Relaxed point defects in Mg2SnSiP4 (I-4)

Each is one defect in a periodic cell, named by the atoms that it adds and removes. Nearby atoms may have rearranged, and its site needn't be the most stable one. Unless it was free, the lattice is the bulk crystal's, which may come from another functional.

Li in place of one Mg atom (LiMg11P24Si6Sn6, charge +1, atomic moments summing to 1 μB), loosely relaxed in r2SCAN:
48
Lattice="2.9003 -8.701 -5.442 2.9003 8.701 -5.442 8.701 -2.9003 5.442" pbc="T T T"
Mg 5.766 -2.876 -8.187
P 7.379 -4.466 -6.919
P 4.213 -1.313 -6.899
P 10.017 -1.326 -6.931
P 7.369 1.291 -6.899
P 4.233 4.453 -6.909
Sn 5.793 -5.795 -5.483
Mg 2.902 -2.901 -5.441
Mg 8.699 -2.889 -5.444
Sn 5.786 -0.013 -5.436
P 7.117 -7.363 -3.999
P 4.491 -4.23 -3.991
P 10.285 -4.235 -3.996
P 7.118 -1.572 -3.979
P 12.901 -1.577 -3.997
P 4.474 1.579 -3.976
P 10.279 1.564 -3.971
P 7.135 4.23 -3.966
P 4.486 7.357 -4.009
Si 5.795 -8.695 -2.758
Mg 2.929 -5.824 -2.754
Mg 8.703 -5.803 -2.736
Si 5.815 -2.912 -2.731
Si 11.594 -2.9 -2.732
Mg 2.877 -0.006 -2.701
Mg 8.69 -0.005 -2.714
Si 5.799 2.905 -2.729
P 10.282 -7.397 -1.459
P 7.132 -4.23 -1.466
P 4.483 -1.59 -1.482
P 10.269 -1.587 -1.466
P 7.116 1.589 -1.452
P 1.273 1.567 -1.411
P 10.356 4.214 -1.396
Li 11.594 -11.577 0.009
Sn 8.688 -8.705 -0.031
Mg 5.804 -5.807 -0.015
Sn 2.919 -2.907 -0.035
Sn 8.707 -2.917 -0.01
Mg 5.788 -0.007 -0.005
Mg 11.594 -0.01 0
Sn 8.71 2.906 -0.023
P 7.387 -1.335 1.443
P 10.016 -4.479 1.462
P 10.016 1.319 1.459
Si 8.714 -5.816 2.719
Mg 5.846 -2.908 2.75
Si 8.704 -0.016 2.71

Li in place of one Mg atom (LiMg11P24Si6Sn6, charge +3), relaxed in r2SCAN:
48
Lattice="2.9003 -8.701 -5.442 2.9003 8.701 -5.442 8.701 -2.9003 5.442" pbc="T T T"
Mg 5.784 -2.933 -8.032
P 7.286 1.221 -7.079
P 10.08 -1.391 -6.959
P 7.424 -4.477 -6.834
P 4.247 -1.243 -6.831
Sn 5.824 -5.786 -5.418
Mg 8.707 -2.832 -5.405
Sn 5.841 0.049 -5.397
Mg 2.914 2.859 -5.286
P 9.983 1.611 -4.273
P 7.133 -7.376 -3.987
P 4.563 -4.128 -4.049
P 10.457 -3.995 -3.998
P 7.185 -1.474 -3.95
P 7.201 4.068 -3.951
P 4.509 1.556 -3.899
P 4.499 7.292 -3.916
P 12.633 -0.822 -3.422
Si 11.43 2.708 -3.005
Li 3.298 -5.675 -2.77
Mg 8.763 -5.714 -2.845
Si 5.871 -2.855 -2.791
Si 5.864 -8.729 -2.735
Mg 2.839 -0.005 -2.724
Mg 8.705 0.073 -2.672
Mg 8.801 5.669 -2.663
Si 5.804 2.871 -2.619
Si 11.601 -2.78 -2.492
P 12.534 0.868 -2.104
P 7.157 -4.195 -1.558
P 10.289 -7.322 -1.531
P 4.427 -1.632 -1.519
P 10.368 3.976 -1.455
P 1.31 1.613 -1.424
P 10.168 -1.544 -1.297
P 7.132 1.582 -1.347
Mg 5.649 -5.74 -0.344
Sn 8.603 -8.55 -0.151
Mg 0.268 -0.245 -0.211
Mg 11.595 -5.794 -0.009
Mg 5.777 -0.04 0.028
Sn 8.634 -2.964 0.051
Sn 8.712 2.878 0.102
Sn 3.233 -2.808 0.272
P 9.96 -4.559 1.479
P 7.342 -1.378 1.508
P 10.027 1.326 1.547
Si 8.675 -0.029 2.726

Li in place of one Mg atom (LiMg11P24Si6Sn6, charge +2, atomic moments summing to 0.5 μB), loosely relaxed in r2SCAN:
48
Lattice="2.9003 -8.701 -5.442 2.9003 8.701 -5.442 8.701 -2.9003 5.442" pbc="T T T"
Mg 5.519 -3.126 -8.075
P 4.248 -1.263 -7.01
P 9.963 -1.335 -6.894
P 7.366 1.402 -6.886
P 4.177 4.531 -6.941
Mg 8.615 -2.965 -5.481
Sn 5.803 0.009 -5.482
Mg 3.03 -2.831 -5.437
Sn 11.528 -0.02 -5.429
Sn 5.965 -5.9 -5.164
Li 14.058 -3.196 -5.173
P 10.305 -4.203 -4.057
P 4.533 -4.23 -3.966
P 7.129 -1.561 -4.038
P 12.913 -1.49 -3.995
P 4.383 1.535 -4.033
P 10.248 1.623 -4.035
P 6.984 4.28 -3.96
P 7.445 -7.262 -3.711
Si 11.6 -2.839 -2.816
Mg 8.672 0.037 -2.794
Si 5.693 2.858 -2.777
Mg 2.892 -5.753 -2.739
Si 5.888 -2.905 -2.747
Mg 2.929 -0.134 -2.722
Mg 8.612 5.781 -2.692
Si 5.951 -8.498 -2.63
Mg 8.93 -5.649 -2.514
P 10.247 -1.565 -1.562
P 4.561 -1.617 -1.484
P 7.046 1.57 -1.529
P 4.338 4.111 -1.486
P 10.277 4.254 -1.536
P 7.158 -4.195 -1.424
P 10.408 -7.463 -1.335
P 1.775 0.696 -0.503
Sn 8.634 2.964 -0.181
Sn 2.914 -2.908 -0.127
Sn 8.754 -2.865 -0.056
Mg 11.593 -0.039 -0.117
Mg 5.752 -5.7 0.033
Mg 5.762 0.027 0.015
P 1.913 -0.782 1.051
P 9.91 1.281 1.27
P 10.029 -4.471 1.395
P 7.336 -1.415 1.456
Si 8.316 0.269 2.358
Si 8.673 -5.766 2.649

Li in place of one Mg atom (LiMg23P48Si12Sn12, charge -1), relaxed in r2SCAN:
96
Lattice="-8.701 -8.701 -5.442 8.701 -8.701 -5.442 5.8006 -5.8006 10.884" pbc="T T T"
Mg -0.01 -17.372 -10.834
Li -0.002 -14.502 -8.161
P 1.559 -16.074 -6.957
P -1.554 -12.932 -6.957
P 4.232 -12.911 -6.905
Sn 0.025 -17.385 -5.483
Mg -2.866 -14.494 -5.488
Mg 2.874 -14.517 -5.486
Sn -0.017 -11.625 -5.486
Sn -5.796 -11.599 -5.437
Sn 5.797 -11.601 -5.444
Mg -2.904 -8.703 -5.437
Mg 2.901 -8.706 -5.445
P -1.311 -15.835 -3.998
P 4.474 -15.822 -3.992
P 1.311 -13.18 -4
P 7.112 -13.182 -3.981
P -7.107 -10.033 -3.976
P -1.304 -10.032 -3.998
P 4.472 -10.041 -3.982
P -4.486 -7.387 -3.981
P 1.317 -7.375 -3.98
P 7.128 -7.358 -3.925
Mg 2.897 -17.41 -2.724
Si -0.001 -14.506 -2.737
Si 5.795 -14.509 -2.718
Mg -2.889 -11.61 -2.743
Mg 2.885 -11.612 -2.734
Mg 8.695 -11.596 -2.72
Si -5.799 -8.705 -2.696
Si -0.004 -8.706 -2.725
Si 5.8 -8.703 -2.74
Mg -2.909 -5.806 -2.721
Mg 2.91 -5.797 -2.722
P 1.322 -15.819 -1.464
P -1.322 -13.188 -1.462
P 4.467 -13.185 -1.461
P -4.457 -10.042 -1.462
P 1.32 -10.023 -1.458
P 7.117 -10.019 -1.457
P -1.327 -7.39 -1.455
P 4.469 -7.396 -1.459
P 1.328 -4.219 -1.454
P 4.465 -18.983 -1.448
P 7.112 -15.828 -1.443
Mg 0.003 -17.404 -0.001
Mg 5.808 -17.432 0.044
Sn 2.894 -14.504 0
Sn 8.703 -14.508 0
Mg -0.006 -11.6 0.003
Mg 5.803 -11.603 -0.003
Mg 11.602 -11.602 0.005
Sn -2.908 -8.71 0.003
Sn 2.897 -8.706 -0.003
Mg -0.001 -5.804 0.003
P 4.228 -4.495 1.439
P 1.584 -18.718 1.457
P 7.369 -18.741 1.515
P 4.203 -16.073 1.462
P 10.035 -16.06 1.464
P -4.212 -12.925 1.466
P 1.58 -12.923 1.461
P 7.386 -12.928 1.459
P -1.588 -10.278 1.468
P 4.212 -10.283 1.459
P 10.008 -10.276 1.451
P 1.581 -7.133 1.465
Si 2.899 -17.405 2.744
Si 8.702 -17.403 2.699
Mg -0.012 -14.489 2.733
Mg 5.804 -14.512 2.721
Mg 11.607 -14.491 2.743
Si -2.902 -11.6 2.743
Si 2.895 -11.601 2.73
Si 8.706 -11.603 2.723
Mg -0.005 -8.707 2.739
Mg 5.806 -8.699 2.705
Si 2.905 -5.801 2.716
P 1.561 -16.073 3.982
P 7.384 -16.087 3.981
P -1.573 -12.912 4.003
P 4.228 -12.921 3.984
P 10.027 -12.908 3.999
P 1.57 -10.293 3.999
P 7.372 -10.282 3.98
P 4.229 -7.12 3.981
P 1.576 -4.486 3.98
Sn 5.801 -11.601 5.443
Mg 2.899 -8.7 5.442
Sn 5.801 -5.799 5.442
Sn -0.023 -11.58 5.488
Sn 11.622 -11.622 5.48
P 4.486 -10.024 6.906
P 7.117 -7.376 6.902
Si 5.801 -8.697 8.174
P 4.489 -7.374 9.445

Li in place of one Mg atom (LiMg23P48Si12Sn12, atomic moments summing to 0.5 μB), relaxed in r2SCAN:
96
Lattice="-8.701 -8.701 -5.442 8.701 -8.701 -5.442 5.8006 -5.8006 10.884" pbc="T T T"
Mg 0.005 -17.378 -10.84
Li -0.005 -14.497 -8.162
P 1.573 -16.093 -6.963
P -1.574 -12.917 -6.965
P 4.238 -12.909 -6.903
Sn 0.007 -17.396 -5.481
Mg -2.878 -14.507 -5.486
Mg 2.878 -14.497 -5.487
Sn -0.002 -11.617 -5.487
Sn 5.806 -11.607 -5.434
P -1.312 -15.832 -4.004
P 4.466 -15.827 -4.001
P 1.31 -13.18 -4.006
P 7.113 -13.192 -3.979
P -7.112 -10.04 -3.98
P -1.31 -10.036 -4.004
P 4.479 -10.032 -3.991
P -4.476 -7.387 -3.985
P 1.311 -7.372 -3.986
P 7.11 -7.378 -3.923
Mg 2.897 -17.404 -2.719
Si -0.003 -14.503 -2.737
Si 5.785 -14.512 -2.719
Mg -2.894 -11.608 -2.739
Mg 2.884 -11.608 -2.733
Mg 8.695 -11.607 -2.721
Si -5.785 -8.721 -2.724
Si -0.004 -8.709 -2.731
Si 5.784 -8.714 -2.711
Mg -2.899 -5.802 -2.724
Mg 2.895 -5.798 -2.723
P 1.32 -15.815 -1.467
P -1.326 -13.185 -1.468
P 4.467 -13.182 -1.461
P -4.465 -10.034 -1.452
P 1.317 -10.025 -1.464
P 7.112 -10.033 -1.453
P -1.329 -7.394 -1.463
P 4.456 -7.393 -1.456
P 1.321 -4.217 -1.455
P 4.468 -18.981 -1.441
P 7.108 -15.83 -1.439
Sn 2.912 -20.301 0.042
Mg 5.791 -17.423 0.048
Sn -2.898 -14.498 -0.001
Sn 2.885 -14.493 -0.006
Sn 8.701 -14.499 -0.008
Mg -0.009 -11.6 0
Mg 5.792 -11.607 0.013
Sn -2.901 -8.707 0.002
Sn 2.884 -8.709 0
Mg -0.003 -5.808 -0.004
Sn 2.899 -2.905 -0.002
P 10.028 -16.063 1.448
P 10.018 -10.268 1.449
P 4.229 -4.488 1.438
P 1.568 -18.714 1.456
P 7.384 -18.729 1.524
P 4.199 -16.062 1.461
P -4.212 -12.926 1.467
P 1.573 -12.921 1.464
P 7.393 -12.925 1.461
P -1.587 -10.277 1.469
P 4.201 -10.276 1.463
P 1.578 -7.129 1.462
Si 2.88 -17.388 2.723
Si 8.716 -17.385 2.719
Mg -0.013 -14.486 2.732
Mg 5.801 -14.497 2.72
Mg 11.605 -14.493 2.734
Si -2.905 -11.597 2.739
Si 2.887 -11.599 2.731
Si 8.707 -11.591 2.722
Mg -0.007 -8.701 2.736
Mg 5.801 -8.699 2.704
Si 2.908 -5.806 2.712
P 1.56 -16.075 3.99
P 7.384 -16.074 3.98
P -1.578 -12.909 4.006
P 4.227 -12.91 3.984
P 10.034 -12.903 3.996
P 1.563 -10.286 4.003
P 7.372 -10.277 3.978
P 4.233 -7.117 3.98
P 1.58 -4.486 3.974
Mg 2.907 -14.5 5.436
Mg 8.7 -14.494 5.441
Sn 5.799 -11.592 5.442
Mg 2.906 -8.699 5.439
Mg 8.693 -8.692 5.435
Mg 2.9 -2.908 5.447
Sn -0.016 -11.594 5.485
P 4.486 -10.016 6.907
P 7.116 -7.369 6.905
Si 5.802 -8.69 8.173
P 4.48 -7.372 9.447

Fe in place of one Si atom (FeMg12P24Si5Sn6, charge -2, atomic moments summing to 3.4 μB), loosely relaxed in r2SCAN:
48
Lattice="2.9003 -8.701 -5.442 2.9003 8.701 -5.442 8.701 -2.9003 5.442" pbc="T T T"
Mg 5.798 -0.014 -10.87
Mg 5.867 -2.932 -8.125
Mg 5.777 2.895 -8.094
P 4.227 -1.365 -6.952
P 7.357 -4.494 -6.863
P 10.026 -1.325 -6.9
P 7.373 1.293 -6.884
P 4.214 4.518 -6.873
Mg 8.665 -2.928 -5.454
Sn 5.79 -5.73 -5.423
Mg 2.899 -2.901 -5.441
Sn 5.736 -0.009 -5.447
Sn 11.593 -0.003 -5.442
Mg 2.915 2.855 -5.442
P 7.102 -7.372 -3.991
P 10.308 -4.25 -4.027
P 7.107 -1.575 -4.003
P 12.915 -1.574 -3.968
P 4.478 1.556 -4.023
P 10.279 1.584 -3.998
P 7.128 4.266 -4.007
P 4.495 7.375 -3.987
P 4.426 -4.219 -3.92
Mg 8.704 -5.798 -2.763
Mg 2.899 0.052 -2.78
Mg 8.688 5.772 -2.752
Si 5.801 -8.696 -2.721
Si 5.784 -2.864 -2.728
Si 11.596 -2.937 -2.738
Mg 8.678 0.001 -2.717
Fe 5.811 2.895 -2.723
Si 11.598 2.906 -2.717
P 10.273 -7.393 -1.468
P 7.125 -4.209 -1.495
P 10.268 -1.602 -1.499
P 4.476 -1.516 -1.499
P 7.183 1.558 -1.452
P 1.322 1.58 -1.421
P 10.27 4.207 -1.449
Mg 5.772 -5.752 0.006
Sn 2.971 -2.877 -0.002
Sn 8.688 -2.894 -0.018
Mg 5.843 0.035 -0.016
Sn 8.728 2.803 -0.003
P 10.006 -4.468 1.447
P 7.39 -1.331 1.476
P 10.076 1.297 1.506
Si 8.729 -0.013 2.734

Fe in place of one Si atom (FeMg12P24Si5Sn6, atomic moments summing to 3.4 μB), relaxed in r2SCAN:
48
Lattice="2.9003 -8.701 -5.442 2.9003 8.701 -5.442 8.701 -2.9003 5.442" pbc="T T T"
Mg 5.793 -2.861 -8.18
Mg 5.793 2.888 -8.13
P 7.325 -4.452 -6.949
P 4.212 -1.337 -6.922
P 10.018 -1.3 -6.905
P 7.371 1.315 -6.86
P 4.23 4.476 -6.859
Sn 5.777 -5.768 -5.48
Mg 8.695 -2.921 -5.478
Mg 2.9 -8.678 -5.433
Sn 5.781 -0.043 -5.435
Mg 2.914 2.865 -5.402
Mg 8.683 2.905 -5.373
P 7.105 -7.345 -4.021
P 4.458 -4.242 -3.971
P 10.3 -4.241 -4.021
P 7.114 -1.609 -3.983
P 12.908 -1.566 -3.979
P 10.291 1.56 -3.96
P 4.497 7.407 -3.987
P 4.478 1.496 -3.948
P 7.143 4.306 -3.919
Si 5.807 -8.664 -2.719
Mg 8.696 -5.792 -2.749
Si 5.795 -2.928 -2.719
Si 11.597 -2.913 -2.734
Mg 8.735 -0.067 -2.723
Mg 2.853 -0.04 -2.74
Fe 5.805 2.896 -2.728
Si 11.602 2.885 -2.691
P 10.27 -7.37 -1.475
P 4.483 -1.583 -1.476
P 1.313 1.582 -1.48
P 7.2 1.559 -1.519
P 10.291 4.233 -1.456
P 7.109 -4.249 -1.449
P 10.29 -1.614 -1.445
Sn 8.701 -8.689 -0.009
Mg 11.6 -5.807 -0.001
Sn 2.915 -2.882 0.02
Sn 8.689 -2.919 -0.009
Mg 5.801 0.032 -0.045
Sn 8.727 2.875 -0.031
P 7.402 -1.293 1.42
P 9.991 -4.507 1.452
P 10.044 1.326 1.467
Mg 5.847 -2.838 2.721
Si 8.706 0.019 2.713

Fe in place of one Si atom (FeMg12P24Si5Sn6, charge +2, atomic moments summing to 1.9 μB), loosely relaxed in r2SCAN:
48
Lattice="2.9003 -8.701 -5.442 2.9003 8.701 -5.442 8.701 -2.9003 5.442" pbc="T T T"
Mg 5.785 -2.856 -8.174
P 4.215 -1.307 -6.876
P 10.016 -1.324 -6.939
P 7.378 1.333 -6.917
P 4.229 4.456 -6.909
Mg 8.73 -2.897 -5.462
Sn 5.854 -0.032 -5.473
Sn 11.59 -0.024 -5.455
Sn 5.77 -5.836 -5.428
Mg 2.909 2.913 -5.405
Mg 8.704 2.879 -5.416
P 7.132 -7.356 -3.984
P 4.488 -4.214 -4.011
P 10.272 -4.221 -3.961
P 7.133 -1.587 -3.971
P 12.915 -1.582 -3.998
P 10.271 1.543 -3.978
P 4.477 7.384 -3.99
P 4.604 1.597 -3.898
P 7.002 4.204 -3.933
Mg 2.9 -5.806 -2.761
Si 5.807 -8.688 -2.737
Mg 8.694 -5.795 -2.688
Si 5.808 -2.924 -2.727
Si 11.61 -2.889 -2.725
Mg 2.856 -0.032 -2.717
Mg 8.737 -0.045 -2.707
Fe 5.821 2.906 -2.702
Si 11.593 2.868 -2.732
P 10.257 -7.393 -1.454
P 4.489 -1.589 -1.479
P 1.33 1.586 -1.49
P 7.112 1.658 -1.487
P 4.499 4.141 -1.522
P 10.264 4.205 -1.501
P 7.105 -4.22 -1.427
P 10.306 -1.597 -1.412
Sn 2.851 -2.857 -0.052
Mg 11.581 -5.81 -0.007
Sn 8.707 -2.916 0.004
Mg 5.784 0.006 -0.009
Sn 8.735 2.949 0.028
P 7.401 -1.303 1.418
P 10.002 -4.501 1.46
P 10.026 1.329 1.484
Mg 5.836 -2.863 2.705
Si 8.684 0.015 2.725
Mg 8.682 -2.9 5.417

Fe in place of one Si atom (FeMg12P24Si5Sn6, charge +4, atomic moments summing to 2.8 μB), loosely relaxed in r2SCAN:
48
Lattice="2.9003 -8.701 -5.442 2.9003 8.701 -5.442 8.701 -2.9003 5.442" pbc="T T T"
Mg 5.805 -2.848 -8.172
P 4.2 -1.3 -6.869
P 10.01 -1.333 -6.934
P 7.394 1.329 -6.904
P 4.228 4.468 -6.901
Mg 8.713 -2.914 -5.473
Sn 5.86 -0.031 -5.472
Sn 11.581 -0.027 -5.468
Sn 5.777 -5.843 -5.442
Mg 2.943 2.921 -5.392
Mg 8.688 2.892 -5.391
P 7.136 -7.363 -3.975
P 4.498 -4.243 -3.999
P 10.278 -4.237 -3.961
P 7.138 -1.61 -3.968
P 12.926 -1.577 -3.994
P 10.286 1.54 -3.966
P 4.476 7.396 -3.993
P 4.609 1.586 -3.888
P 6.99 4.219 -3.921
Si 5.804 -8.691 -2.741
Mg 2.882 -5.799 -2.739
Mg 8.675 -5.785 -2.683
Si 5.798 -2.919 -2.723
Si 11.608 -2.884 -2.75
Mg 8.728 -0.051 -2.711
Mg 2.862 -0.019 -2.711
Fe 5.829 2.898 -2.712
Si 11.599 2.88 -2.716
P 10.275 -7.409 -1.454
P 4.482 -1.59 -1.478
P 1.312 1.589 -1.485
P 7.105 1.665 -1.5
P 4.502 4.121 -1.543
P 10.259 4.215 -1.511
P 7.093 -4.218 -1.419
P 10.33 -1.599 -1.404
Mg 11.576 -5.808 0.006
Sn 2.85 -2.854 -0.049
Sn 8.704 -2.903 -0.01
Mg 5.78 0.013 -0.022
Sn 8.747 2.943 0.007
P 7.393 -1.295 1.404
P 9.996 -4.49 1.463
P 10.026 1.338 1.487
Mg 5.837 -2.86 2.695
Si 8.689 0.003 2.7
Mg 8.676 -2.905 5.409

Fe in place of one Si atom (FeMg12P24Si5Sn6, charge -4, atomic moments summing to 3.1 μB), relaxed in r2SCAN:
48
Lattice="2.9003 -8.701 -5.442 2.9003 8.701 -5.442 8.701 -2.9003 5.442" pbc="T T T"
Mg 5.813 -0.014 -10.863
Mg 5.875 -2.952 -8.108
Si 8.714 -0.013 -8.142
Mg 5.755 2.861 -8.083
P 7.388 -4.476 -6.863
P 4.208 -1.431 -6.922
P 10.031 -1.316 -6.857
P 7.379 1.283 -6.878
P 4.209 4.528 -6.891
Sn 5.69 -0.003 -5.456
Mg 2.939 2.831 -5.493
Sn 5.806 -5.694 -5.439
Mg 8.66 -2.915 -5.432
P 7.081 -7.376 -3.994
P 10.33 -4.243 -4.033
P 7.085 -1.551 -3.998
P 4.449 1.556 -4.025
P 10.204 1.622 -3.953
P 7.143 4.262 -3.997
P 4.503 7.367 -3.983
P 4.406 -4.241 -3.887
P 12.934 -1.637 -3.948
Mg 8.704 -5.785 -2.82
Mg 2.89 0.05 -2.802
Si 11.627 -2.968 -2.724
Si 5.771 -2.853 -2.73
Mg 8.657 0.018 -2.692
Fe 5.813 2.878 -2.73
Si 11.553 2.918 -2.706
Mg 8.67 5.781 -2.734
P 10.32 -7.319 -1.595
P 10.277 -1.601 -1.551
P 7.121 -4.217 -1.528
P 4.484 -1.483 -1.511
P 7.148 1.536 -1.433
P 1.324 1.591 -1.426
P 10.258 4.223 -1.422
Sn 8.75 -8.622 0.024
Mg 11.577 -5.838 0.021
Mg 5.764 -5.735 0.002
Sn 3.002 -2.884 -0.003
Sn 8.69 -2.885 -0.034
Mg 5.854 0.029 0.023
Sn 8.713 2.761 0.001
P 9.983 -4.486 1.45
P 7.402 -1.342 1.511
P 10.143 1.278 1.465
Si 8.755 0.023 2.707

Fe in place of one Si atom (FeMg12P24Si5Sn6, charge -3, atomic moments summing to 2.7 μB), relaxed in r2SCAN:
48
Lattice="2.9003 -8.701 -5.442 2.9003 8.701 -5.442 8.701 -2.9003 5.442" pbc="T T T"
Mg 5.811 -0.02 -10.859
Mg 5.877 -2.949 -8.106
Mg 5.775 2.889 -8.087
P 4.21 -1.388 -6.976
P 7.381 -4.487 -6.876
P 10.015 -1.348 -6.891
P 7.376 1.286 -6.885
P 4.211 4.516 -6.876
Sn 5.686 0.007 -5.463
Sn 5.813 -5.682 -5.425
Mg 2.904 -2.898 -5.427
Mg 8.641 -2.94 -5.434
Mg 2.914 2.855 -5.447
P 7.099 -7.369 -3.992
P 10.319 -4.254 -4.036
P 12.905 -1.575 -3.971
P 7.089 -1.541 -4.014
P 4.451 1.563 -4.029
P 10.28 1.576 -4
P 7.141 4.252 -3.997
P 4.511 7.358 -3.983
P 4.418 -4.211 -3.892
Mg 8.709 -5.797 -2.775
Mg 2.904 0.057 -2.797
Mg 8.682 5.762 -2.759
Si 5.807 -8.701 -2.718
Si 11.582 -2.937 -2.732
Si 5.788 -2.841 -2.729
Mg 8.661 0.017 -2.706
Fe 5.811 2.878 -2.738
Si 11.586 2.906 -2.706
P 10.291 -7.384 -1.471
P 7.128 -4.207 -1.506
P 10.261 -1.581 -1.514
P 4.487 -1.489 -1.508
P 7.16 1.545 -1.463
P 1.339 1.579 -1.402
P 10.263 4.207 -1.433
Sn 8.692 -8.7 -0.018
Mg 5.769 -5.747 0.002
Sn 3.008 -2.891 -0.007
Sn 8.69 -2.882 -0.025
Mg 5.856 0.041 -0.005
Sn 8.709 2.758 -0.013
P 9.992 -4.471 1.452
P 7.401 -1.334 1.496
P 10.093 1.295 1.515
Si 8.754 -0.016 2.743

Fe in place of one Si atom (FeMg12P24Si5Sn6, charge -1, atomic moments summing to 4.1 μB), relaxed in r2SCAN:
48
Lattice="2.9003 -8.701 -5.442 2.9003 8.701 -5.442 8.701 -2.9003 5.442" pbc="T T T"
Mg 5.838 -2.915 -8.147
Mg 5.783 2.897 -8.118
P 7.333 -4.485 -6.863
P 4.223 -1.35 -6.939
P 10.026 -1.317 -6.899
P 7.371 1.302 -6.887
P 4.219 4.507 -6.88
Mg 8.679 -2.918 -5.454
Sn 5.767 -0.025 -5.453
Sn 5.78 -5.768 -5.424
Mg 14.494 -2.906 -5.431
Sn 11.595 0.001 -5.441
Mg 2.908 2.864 -5.445
P 7.109 -7.368 -3.987
P 10.3 -4.245 -4.017
P 7.112 -1.582 -3.992
P 12.915 -1.571 -3.972
P 4.477 1.535 -4.025
P 10.278 1.579 -3.99
P 7.132 4.29 -4.008
P 4.489 7.384 -3.983
P 4.446 -4.223 -3.946
Mg 2.889 0.025 -2.766
Si 5.804 -8.693 -2.718
Mg 8.705 -5.798 -2.746
Si 5.789 -2.882 -2.723
Si 11.596 -2.925 -2.739
Mg 8.697 -0.013 -2.719
Fe 5.814 2.898 -2.724
P 10.274 -7.393 -1.469
P 7.122 -4.216 -1.482
P 10.272 -1.606 -1.485
P 4.475 -1.54 -1.485
P 10.276 4.211 -1.458
P 1.321 1.576 -1.437
P 7.193 1.556 -1.44
Mg 5.781 -5.768 0.013
Mg 11.598 -5.804 -0.004
Sn 2.934 -2.868 -0.008
Sn 8.691 -2.901 -0.012
Mg 5.83 0.024 -0.007
Sn 8.735 2.846 0.002
P 10.008 -4.477 1.447
P 7.393 -1.326 1.465
P 10.06 1.304 1.488
Si 8.7 -5.8 2.721
Mg 5.804 -2.902 2.704
Si 8.721 -0.009 2.728

Fe in place of one Si atom (FeMg12P24Si5Sn6, charge +1, atomic moments summing to 2.7 μB), relaxed in r2SCAN:
48
Lattice="2.9003 -8.701 -5.442 2.9003 8.701 -5.442 8.701 -2.9003 5.442" pbc="T T T"
Mg 5.816 -2.882 -8.203
Mg 5.802 2.897 -8.161
P 4.219 -1.346 -6.928
P 10.023 -1.3 -6.907
P 7.368 1.325 -6.874
P 4.228 4.471 -6.874
Sn 5.801 -5.804 -5.478
Sn 5.8 -0.055 -5.467
Mg 2.899 -8.678 -5.441
Mg 8.733 -2.89 -5.447
Sn 11.59 0.012 -5.439
Mg 2.92 2.873 -5.405
Mg 8.668 2.9 -5.368
P 7.114 -7.354 -3.998
P 4.487 -4.239 -4.007
P 10.289 -4.232 -3.981
P 7.116 -1.596 -3.973
P 12.914 -1.562 -3.986
P 10.266 1.559 -3.95
P 4.499 7.398 -3.987
P 4.505 1.472 -3.93
P 7.098 4.33 -3.893
Fe 5.803 2.891 -2.795
Si 5.806 -8.671 -2.713
Mg 8.693 -5.799 -2.717
Si 5.803 -2.937 -2.724
Si 11.609 -2.899 -2.734
Mg 2.832 -0.056 -2.748
Mg 8.713 -0.045 -2.711
Si 11.59 2.881 -2.699
P 10.265 -7.383 -1.464
P 4.485 -1.581 -1.497
P 1.324 1.585 -1.492
P 7.094 1.63 -1.481
P 4.534 4.198 -1.497
P 10.282 4.229 -1.461
P 7.099 -4.247 -1.43
P 10.293 -1.611 -1.432
Mg 11.599 -5.814 -0.011
Sn 2.9 -2.865 -0.021
Sn 8.693 -2.924 -0.003
Mg 5.774 0.003 -0.017
Sn 8.713 2.913 -0.01
P 9.988 -4.523 1.446
P 7.409 -1.293 1.415
P 10.038 1.326 1.456
Mg 5.857 -2.823 2.724
Si 8.7 0.024 2.712

Fe in place of one Si atom (FeMg12P24Si5Sn6, charge +3, atomic moments summing to 1.4 μB), relaxed in r2SCAN:
48
Lattice="2.9003 -8.701 -5.442 2.9003 8.701 -5.442 8.701 -2.9003 5.442" pbc="T T T"
Mg 5.79 -2.83 -8.176
P 4.206 -1.299 -6.883
P 10.016 -1.341 -6.937
P 7.385 1.331 -6.904
P 4.223 4.452 -6.91
Mg 8.728 -2.898 -5.454
Sn 5.851 -0.023 -5.473
Sn 11.579 -0.022 -5.463
Sn 5.771 -5.829 -5.439
Mg 2.908 2.92 -5.411
Mg 8.708 2.877 -5.41
P 7.125 -7.359 -3.972
P 4.482 -4.236 -4.004
P 10.292 -4.242 -3.961
P 7.133 -1.588 -3.979
P 12.919 -1.577 -4.002
P 10.278 1.54 -3.972
P 4.499 7.381 -4.004
P 4.593 1.585 -3.909
P 7.014 4.205 -3.946
Si 5.801 -8.693 -2.726
Mg 2.89 -5.811 -2.743
Mg 8.683 -5.781 -2.686
Si 5.806 -2.923 -2.743
Si 11.602 -2.871 -2.734
Mg 2.842 -0.028 -2.716
Mg 8.731 -0.038 -2.714
Fe 5.827 2.898 -2.708
Si 11.589 2.877 -2.724
P 10.267 -7.395 -1.451
P 4.495 -1.585 -1.488
P 1.321 1.586 -1.483
P 7.114 1.638 -1.476
P 4.502 4.139 -1.521
P 10.259 4.211 -1.494
P 7.096 -4.216 -1.422
P 10.304 -1.592 -1.412
Sn 2.866 -2.874 -0.067
Mg 11.582 -5.795 0
Sn 8.7 -2.901 0
Mg 5.782 0.007 -0.002
Sn 8.742 2.921 0.02
P 7.402 -1.296 1.422
P 9.99 -4.499 1.459
P 10.046 1.33 1.498
Mg 5.843 -2.861 2.705
Si 8.691 0.016 2.72
Mg 8.681 -2.902 5.423
